Relaxed structures from a DFT study of Ge on B's site in free-standing monolayer h-BN

They can include metastable forms and reference structures, such as a clean host or a free molecule. Learned potentials proposed many of the starting structures, and made any amorphous part.

A slab (B80GeN81, charge -1), relaxed in rev-vdW-DF2:
162
Lattice="22.5838 0 0 -11.2919 19.5581 0 0 0 16" pbc="T T F"
N -2.509 10.141 6.94
N 0 10.141 6.923
N 2.509 10.141 6.94
B -1.255 10.864 6.918
B 1.255 10.864 6.918
N -3.764 12.315 6.939
N -1.255 12.314 6.9
N 1.255 12.314 6.901
N 3.764 12.315 6.94
B -2.51 13.039 6.917
B 0 13.039 6.897
B 2.51 13.039 6.917
N -2.51 14.488 6.921
N 0 14.488 6.9
N 2.51 14.488 6.922
B -1.256 15.213 6.917
B 1.256 15.213 6.917
N -1.255 16.661 6.939
N 1.255 16.661 6.939
B 10.036 -0.001 7.016
B 12.548 -0.001 7.017
N -3.764 7.968 7.018
N -1.255 7.967 6.992
N 1.255 7.967 6.992
N 3.764 7.968 7.017
B -5.017 8.691 7.018
B -2.508 8.69 6.98
B 0 8.689 6.965
B 2.508 8.69 6.98
B 5.017 8.691 7.018
N -5.019 10.141 6.988
N 5.019 10.141 6.988
B -6.274 10.867 7.018
B -3.764 10.865 6.953
B 3.764 10.865 6.953
B 6.274 10.867 7.017
N -6.273 12.315 7.016
N 6.273 12.315 7.016
B -5.021 13.041 6.979
B 5.02 13.041 6.979
N -5.019 14.488 6.99
N 5.019 14.488 6.991
B -3.767 15.214 6.963
B 3.767 15.214 6.964
N -3.765 16.661 6.99
N 3.765 16.661 6.991
B -2.512 17.386 6.978
B 0 17.385 6.952
B 2.512 17.386 6.979
N -2.51 18.834 7.015
N 0 18.834 6.987
N 2.51 18.834 7.016
B 7.524 -0.001 7.081
B 15.06 -0.001 7.082
N 7.525 1.448 7.118
N 10.036 1.448 7.052
N 12.548 1.448 7.053
N 15.059 1.448 7.119
B 8.778 2.171 7.091
B 11.292 2.172 7.063
B 13.806 2.171 7.092
N 8.781 3.621 7.108
N 11.292 3.621 7.086
N 13.802 3.621 7.109
B 7.523 4.343 7.132
B 10.035 4.345 7.098
B 12.548 4.345 7.098
B 15.061 4.343 7.133
N -2.51 5.797 7.118
N 0 5.796 7.119
N 2.51 5.797 7.117
N 5.017 5.793 7.119
N 7.527 5.794 7.109
N 10.037 5.795 7.102
N 12.547 5.795 7.102
N 15.057 5.794 7.11
N 17.567 5.793 7.12
B -3.761 6.516 7.083
B -1.253 6.515 7.073
B 1.253 6.515 7.072
B 3.761 6.516 7.082
B 6.269 6.516 7.092
B 8.78 6.519 7.098
B 11.292 6.519 7.101
B 13.803 6.519 7.099
B 16.315 6.516 7.093
N 6.272 7.967 7.053
N 8.782 7.968 7.086
N 11.292 7.969 7.102
N 13.802 7.968 7.087
N 16.311 7.967 7.054
B 7.527 8.693 7.063
B 10.037 8.695 7.098
B 12.547 8.695 7.098
B 15.057 8.693 7.064
N 7.528 10.142 7.053
N 10.037 10.143 7.109
N 12.547 10.143 7.109
N 15.056 10.142 7.053
B 8.783 10.871 7.092
B 11.292 10.872 7.133
B 13.801 10.871 7.092
N 8.783 12.317 7.118
N 13.8 12.317 7.118
B -7.529 13.043 7.081
B 7.529 13.043 7.082
N -7.527 14.486 7.116
N 7.527 14.486 7.116
B -6.277 15.215 7.071
B 6.277 15.215 7.071
N -6.272 16.66 7.118
N 6.272 16.66 7.119
B -5.023 17.386 7.07
B 5.023 17.386 7.072
N -5.017 18.834 7.115
N 5.017 18.834 7.117
B 6.263 2.169 7.198
B 16.321 2.169 7.199
N 6.272 3.621 7.183
N 16.312 3.621 7.184
B 5.01 4.34 7.198
B 17.574 4.34 7.2
N 11.292 12.316 7.183
B 10.039 13.05 7.198
B 12.545 13.05 7.198
B -8.782 15.215 7.25
B -6.276 19.556 7.25
N 5.017 1.448 7.297
N 17.567 1.448 7.298
N 3.763 3.621 7.297
N 18.821 3.621 7.299
B -2.506 4.345 7.252
B 0 4.344 7.276
B 2.506 4.345 7.251
N 10.038 14.489 7.297
N 12.546 14.489 7.297
B 8.782 15.215 7.25
B -7.53 17.386 7.275
B 7.529 17.386 7.276
B 6.276 19.556 7.251
B 3.749 2.164 7.425
B 18.835 2.164 7.426
N -1.261 3.637 7.354
N 1.261 3.637 7.353
B 11.292 15.23 7.425
N -8.773 16.648 7.352
N 8.773 16.648 7.353
N -7.512 18.832 7.352
N 7.512 18.832 7.353
N 2.518 1.454 7.669
N 20.066 1.454 7.67
B -1.244 2.204 7.686
B 1.244 2.204 7.686
N 11.292 16.651 7.669
B -10.005 17.379 7.685
B 10.005 17.379 7.686
B -8.761 19.533 7.685
B 8.761 19.533 7.686
N 0 1.606 8.004
N -9.901 18.755 8.003
N 9.901 18.755 8.004
Ge 0 0 9.103
